Relaxed surfaces of B34S28O9 (P3)

Miller indices refer to the conventional cell with roughly a = 8.0 Å, c = 17.0 Å. A slab's termination, or an adsorbate's site, needn't be the most stable one. Unless it was free, the lattice is the bulk crystal's, which may come from another functional.

A (0001) slab (34 B, 9 O and 28 S atoms), relaxed in r2SCAN+rVV10 with the first 21 atoms held:
71
Lattice="7.992 0 0 -3.996 6.9212 0 0 0 27.3637" pbc="T T F"
B 0 0 11.071
B 2.852 0.989 11.073
B 5.709 1.975 11.073
B 0.572 2.964 11.07
B 3.427 3.957 11.073
B -1.715 4.944 11.07
B 1.143 5.935 11.07
B 0 0 12.769
B 2.854 0.989 12.771
B 5.708 1.977 12.771
B 0.572 2.966 12.769
B 3.426 3.955 12.771
B -1.713 4.943 12.769
B 1.142 5.933 12.769
S 4.567 0.659 13.612
S -0.57 1.648 13.611
S 2.283 2.637 13.612
S 5.138 3.625 13.612
S 0 4.614 13.609
S 2.854 5.603 13.611
S -2.284 6.591 13.611
O -0.993 3.65 6.788
O 1.332 4.236 6.788
B 0 4.614 6.791
O -0.339 5.956 6.788
B 0 0 6.886
O -0.338 1.343 6.882
O 3.004 1.34 6.9
O 5.329 1.932 6.9
B -1.331 2.309 6.86
B 3.996 2.307 6.904
O 3.654 3.65 6.9
B 2.662 4.614 6.86
O 3.002 5.957 6.882
O -2.664 6.543 6.882
B -1.331 6.919 6.86
S 6.28 0.331 10.226
S 1.143 1.318 10.226
S 3.996 2.307 10.233
S -1.142 3.294 10.232
S 1.714 4.286 10.232
S 4.566 5.273 10.226
S -0.573 6.263 10.232
S 6.279 0.329 17.194
S 1.142 1.318 17.194
S 3.996 2.307 17.195
S -1.142 3.296 17.194
S 1.713 4.284 17.194
S 4.567 5.273 17.194
S -0.571 6.262 17.194
B 0 0 18.036
B 2.854 0.989 18.036
B 5.709 1.977 18.036
B 0.571 2.966 18.036
B 3.425 3.955 18.036
B -1.712 4.944 18.036
B 1.142 5.932 18.036
B 0 0 19.735
B 2.854 0.989 19.735
B 5.709 1.977 19.735
B 0.571 2.966 19.735
B 3.425 3.955 19.735
B -1.712 4.944 19.735
B 1.142 5.932 19.735
S 4.567 0.659 20.577
S -0.571 1.648 20.577
S 2.283 2.637 20.577
S 5.138 3.625 20.577
S 0 4.614 20.577
S 2.854 5.603 20.577
S -2.284 6.592 20.577

A (0001) slab (34 B, 9 O and 28 S atoms), relaxed in r2SCAN+rVV10 with the first 15 atoms held:
71
Lattice="7.992 0 0 -3.996 6.9212 0 0 0 27.0361" pbc="T T F"
O -0.992 3.647 13.426
O 1.333 4.239 13.426
B 0 4.614 13.424
O -0.341 5.957 13.426
O 3.002 1.341 13.535
O 5.33 1.929 13.535
B -1.329 2.307 13.521
B 3.996 2.307 13.535
O 3.656 3.651 13.535
B 2.662 4.617 13.521
B -1.333 6.919 13.521
B 0 0 13.602
O -0.335 1.344 13.601
O 3 5.959 13.601
O -2.664 6.54 13.601
S 6.279 0.329 6.804
S 1.142 1.318 6.804
S 3.996 2.307 6.8
S -1.141 3.296 6.805
S 1.712 4.285 6.805
S 4.567 5.273 6.804
S -0.571 6.262 6.805
B 0 0 7.646
B 2.855 0.99 7.644
B 5.707 1.978 7.644
B 0.572 2.966 7.646
B 3.426 3.954 7.644
B -1.713 4.943 7.646
B 1.142 5.933 7.646
B 0 0 9.345
B 2.857 0.991 9.342
B 5.705 1.978 9.342
B 0.573 2.966 9.345
B 3.426 3.952 9.342
B -1.714 4.942 9.345
B 1.141 5.934 9.345
S 4.567 0.66 10.189
S -0.574 1.649 10.183
S 2.284 2.636 10.189
S 5.137 3.625 10.189
S 0 4.614 10.181
S 2.855 5.6 10.183
S -2.281 6.594 10.183
S 6.279 0.331 16.85
S 1.143 1.318 16.85
S 4.566 5.272 16.85
S 3.996 2.307 16.857
S -1.142 3.294 16.856
S 1.714 4.286 16.856
S -0.573 6.263 16.856
B 0 0 17.694
B 2.852 0.989 17.697
B 5.709 1.975 17.697
B 0.572 2.964 17.693
B 3.427 3.957 17.697
B -1.715 4.944 17.693
B 1.143 5.935 17.693
B 0 0 19.393
B 2.854 0.989 19.395
B 5.708 1.977 19.395
B 0.572 2.966 19.393
B 3.426 3.955 19.395
B -1.713 4.943 19.393
B 1.142 5.933 19.393
S 4.567 0.659 20.236
S -0.57 1.648 20.235
S 2.283 2.637 20.236
S 5.138 3.625 20.236
S 0 4.614 20.233
S 2.854 5.603 20.235
S -2.284 6.591 20.235
